Relaxed structures from a DFT study of CH2CHOH adsorbed on Ir(111)

They can include metastable forms and reference structures, such as a clean host or a free molecule. Learned potentials proposed many of the starting structures, and made any amorphous part.

A slab (C2H4Ir96O), relaxed in rev-vdW-DF2 with the first 64 atoms held:
103
Lattice="10.9144 0 0 -5.4572 9.4522 0 0 0 27.5" pbc="T T F"
Ir 1.364 0.788 6
Ir 4.093 0.788 6
Ir 6.822 0.788 6
Ir 9.55 0.788 6
Ir 0 3.151 6
Ir 2.729 3.151 6
Ir 5.457 3.151 6
Ir 8.186 3.151 6
Ir -1.364 5.514 6
Ir 1.364 5.514 6
Ir 4.093 5.514 6
Ir 6.822 5.514 6
Ir -2.729 7.877 6
Ir 0 7.877 6
Ir 2.729 7.877 6
Ir 5.457 7.877 6
Ir 0 0 8.228
Ir 2.729 0 8.228
Ir 5.457 0 8.228
Ir 8.186 0 8.228
Ir -1.364 2.363 8.228
Ir 1.364 2.363 8.228
Ir 4.093 2.363 8.228
Ir 6.822 2.363 8.228
Ir -2.729 4.726 8.228
Ir 0 4.726 8.228
Ir 2.729 4.726 8.228
Ir 5.457 4.726 8.228
Ir -4.093 7.089 8.228
Ir -1.364 7.089 8.228
Ir 1.364 7.089 8.228
Ir 4.093 7.089 8.228
Ir 0 1.575 10.456
Ir 2.729 1.575 10.456
Ir 5.457 1.575 10.456
Ir 8.186 1.575 10.456
Ir -1.364 3.938 10.456
Ir 1.364 3.938 10.456
Ir 4.093 3.938 10.456
Ir 6.822 3.938 10.456
Ir -2.729 6.301 10.456
Ir 0 6.301 10.456
Ir 2.729 6.301 10.456
Ir 5.457 6.301 10.456
Ir -4.093 8.665 10.456
Ir -1.364 8.665 10.456
Ir 1.364 8.665 10.456
Ir 4.093 8.665 10.456
Ir 1.364 0.788 12.684
Ir 4.093 0.788 12.684
Ir 6.822 0.788 12.684
Ir 9.55 0.788 12.684
Ir 0 3.151 12.684
Ir 2.729 3.151 12.684
Ir 5.457 3.151 12.684
Ir 8.186 3.151 12.684
Ir -1.364 5.514 12.684
Ir 1.364 5.514 12.684
Ir 4.093 5.514 12.684
Ir 6.822 5.514 12.684
Ir -2.729 7.877 12.684
Ir 0 7.877 12.684
Ir 2.729 7.877 12.684
Ir 5.457 7.877 12.684
Ir -1.361 2.356 14.897
Ir 1.369 2.355 14.896
Ir 4.104 2.36 14.884
Ir 6.828 2.363 14.907
Ir 0.007 4.722 14.897
Ir 2.743 4.729 14.912
Ir 5.46 4.742 14.91
Ir 8.185 4.725 14.9
Ir -1.363 7.083 14.904
Ir 1.393 7.077 14.937
Ir 4.106 7.093 14.919
Ir 6.812 7.079 14.9
Ir -2.73 9.441 14.897
Ir 0.015 9.444 14.9
Ir 2.741 9.443 14.911
Ir 5.454 9.436 14.909
Ir 0.016 1.586 17.076
Ir 2.746 1.564 17.078
Ir 5.467 1.566 17.08
Ir 8.196 1.581 17.079
Ir -1.353 3.932 17.081
Ir 1.366 3.914 17.081
Ir 4.114 3.891 17.064
Ir 6.835 3.931 17.087
Ir -2.727 6.292 17.087
Ir -0.014 6.29 17.081
Ir 2.702 6.281 17.111
Ir -4.047 8.666 17.061
Ir -1.346 8.658 17.081
Ir 1.364 8.669 17.08
Ir 5.455 6.291 17.215
Ir 4.123 8.695 17.171
C 4.694 6.718 19.153
C 4.508 8.194 19.205
H 3.439 5.162 19.341
O 3.348 6.14 19.268
H 5.41 8.707 19.563
H 3.63 8.501 19.794
H 5.347 6.259 19.913

A slab (C2H4Ir96O), relaxed in rev-vdW-DF2 with the first 64 atoms held:
103
Lattice="10.9144 0 0 -5.4572 9.4522 0 0 0 27.5" pbc="T T F"
Ir 1.364 0.788 6
Ir 4.093 0.788 6
Ir 6.822 0.788 6
Ir 9.55 0.788 6
Ir 0 3.151 6
Ir 2.729 3.151 6
Ir 5.457 3.151 6
Ir 8.186 3.151 6
Ir -1.364 5.514 6
Ir 1.364 5.514 6
Ir 4.093 5.514 6
Ir 6.822 5.514 6
Ir -2.729 7.877 6
Ir 0 7.877 6
Ir 2.729 7.877 6
Ir 5.457 7.877 6
Ir 0 0 8.228
Ir 2.729 0 8.228
Ir 5.457 0 8.228
Ir 8.186 0 8.228
Ir -1.364 2.363 8.228
Ir 1.364 2.363 8.228
Ir 4.093 2.363 8.228
Ir 6.822 2.363 8.228
Ir -2.729 4.726 8.228
Ir 0 4.726 8.228
Ir 2.729 4.726 8.228
Ir 5.457 4.726 8.228
Ir -4.093 7.089 8.228
Ir -1.364 7.089 8.228
Ir 1.364 7.089 8.228
Ir 4.093 7.089 8.228
Ir 0 1.575 10.456
Ir 2.729 1.575 10.456
Ir 5.457 1.575 10.456
Ir 8.186 1.575 10.456
Ir -1.364 3.938 10.456
Ir 1.364 3.938 10.456
Ir 4.093 3.938 10.456
Ir 6.822 3.938 10.456
Ir -2.729 6.301 10.456
Ir 0 6.301 10.456
Ir 2.729 6.301 10.456
Ir 5.457 6.301 10.456
Ir -4.093 8.665 10.456
Ir -1.364 8.665 10.456
Ir 1.364 8.665 10.456
Ir 4.093 8.665 10.456
Ir 1.364 0.788 12.684
Ir 4.093 0.788 12.684
Ir 6.822 0.788 12.684
Ir 9.55 0.788 12.684
Ir 0 3.151 12.684
Ir 2.729 3.151 12.684
Ir 5.457 3.151 12.684
Ir 8.186 3.151 12.684
Ir -1.364 5.514 12.684
Ir 1.364 5.514 12.684
Ir 4.093 5.514 12.684
Ir 6.822 5.514 12.684
Ir -2.729 7.877 12.684
Ir 0 7.877 12.684
Ir 2.729 7.877 12.684
Ir 5.457 7.877 12.684
Ir 0.003 0.003 14.906
Ir 8.194 0.005 14.898
Ir -1.357 2.376 14.908
Ir 1.365 2.356 14.886
Ir 4.1 2.359 14.895
Ir 6.834 2.366 14.899
Ir -2.713 4.729 14.92
Ir -0.005 4.713 14.907
Ir 2.731 4.724 14.899
Ir 5.467 4.726 14.898
Ir -4.085 7.083 14.907
Ir -1.363 7.066 14.935
Ir 1.353 7.076 14.93
Ir 4.099 7.093 14.894
Ir -2.724 9.442 14.898
Ir 0.002 9.442 14.9
Ir 0.015 1.576 17.081
Ir 2.742 1.567 17.079
Ir 5.47 1.562 17.082
Ir 8.199 1.579 17.082
Ir 1.415 3.905 17.069
Ir 4.107 3.931 17.08
Ir 6.804 3.91 17.069
Ir 0.048 6.308 17.104
Ir 2.762 6.297 17.081
Ir 5.456 6.299 17.072
Ir -4.085 8.673 17.08
Ir -1.357 8.684 17.082
Ir 1.388 8.679 17.083
Ir 4.104 8.664 17.08
Ir -1.348 3.953 17.215
Ir -2.754 6.303 17.171
C -1.341 4.834 19.153
C -2.518 5.744 19.209
H 0.634 5.138 19.343
O -0.166 5.71 19.271
H 7.496 5.23 19.57
H -2.331 6.658 19.795
H -1.274 4.036 19.911

A slab (C2H4Ir96O), relaxed in rev-vdW-DF2 with the first 64 atoms held:
103
Lattice="10.9144 0 0 -5.4572 9.4522 0 0 0 27.5" pbc="T T F"
Ir 1.364 0.788 6
Ir 4.093 0.788 6
Ir 6.822 0.788 6
Ir 9.55 0.788 6
Ir 0 3.151 6
Ir 2.729 3.151 6
Ir 5.457 3.151 6
Ir 8.186 3.151 6
Ir -1.364 5.514 6
Ir 1.364 5.514 6
Ir 4.093 5.514 6
Ir 6.822 5.514 6
Ir -2.729 7.877 6
Ir 0 7.877 6
Ir 2.729 7.877 6
Ir 5.457 7.877 6
Ir 0 0 8.228
Ir 2.729 0 8.228
Ir 5.457 0 8.228
Ir 8.186 0 8.228
Ir -1.364 2.363 8.228
Ir 1.364 2.363 8.228
Ir 4.093 2.363 8.228
Ir 6.822 2.363 8.228
Ir -2.729 4.726 8.228
Ir 0 4.726 8.228
Ir 2.729 4.726 8.228
Ir 5.457 4.726 8.228
Ir -4.093 7.089 8.228
Ir -1.364 7.089 8.228
Ir 1.364 7.089 8.228
Ir 4.093 7.089 8.228
Ir 0 1.575 10.456
Ir 2.729 1.575 10.456
Ir 5.457 1.575 10.456
Ir 8.186 1.575 10.456
Ir -1.364 3.938 10.456
Ir 1.364 3.938 10.456
Ir 4.093 3.938 10.456
Ir 6.822 3.938 10.456
Ir -2.729 6.301 10.456
Ir 0 6.301 10.456
Ir 2.729 6.301 10.456
Ir 5.457 6.301 10.456
Ir -4.093 8.665 10.456
Ir -1.364 8.665 10.456
Ir 1.364 8.665 10.456
Ir 4.093 8.665 10.456
Ir 1.364 0.788 12.684
Ir 4.093 0.788 12.684
Ir 6.822 0.788 12.684
Ir 9.55 0.788 12.684
Ir 0 3.151 12.684
Ir 2.729 3.151 12.684
Ir 5.457 3.151 12.684
Ir 8.186 3.151 12.684
Ir -1.364 5.514 12.684
Ir 1.364 5.514 12.684
Ir 4.093 5.514 12.684
Ir 6.822 5.514 12.684
Ir -2.729 7.877 12.684
Ir 0 7.877 12.684
Ir 2.729 7.877 12.684
Ir 5.457 7.877 12.684
Ir 5.463 0.001 14.893
Ir -1.358 2.36 14.899
Ir 1.371 2.36 14.894
Ir 4.102 2.365 14.898
Ir 6.824 2.367 14.901
Ir -2.731 4.729 14.895
Ir 0.003 4.723 14.898
Ir 2.742 4.722 14.892
Ir 5.463 4.748 14.928
Ir -1.367 7.086 14.9
Ir 1.373 7.086 14.898
Ir 4.107 7.081 14.912
Ir 6.808 7.079 14.926
Ir -2.721 9.448 14.887
Ir 2.748 9.44 14.925
Ir 5.464 9.438 14.909
Ir 0.019 1.581 17.08
Ir 2.746 1.571 17.086
Ir 5.469 1.567 17.08
Ir 8.196 1.58 17.082
Ir -1.351 3.93 17.084
Ir 1.375 3.926 17.079
Ir 4.093 3.918 17.076
Ir 6.845 3.913 17.077
Ir -2.688 6.292 17.073
Ir 0.012 6.294 17.08
Ir 2.702 6.277 17.06
Ir -4.053 8.687 17.067
Ir -1.349 8.66 17.078
Ir 1.359 8.658 17.08
Ir 4.089 8.681 17.099
Ir 5.479 6.284 17.339
C 4.723 6.831 19.296
C 6.005 6.238 19.443
O 4.5 8.218 19.426
H 5.368 8.687 19.416
H 3.814 6.298 19.582
H 6.865 6.862 19.7
H 6.054 5.214 19.821
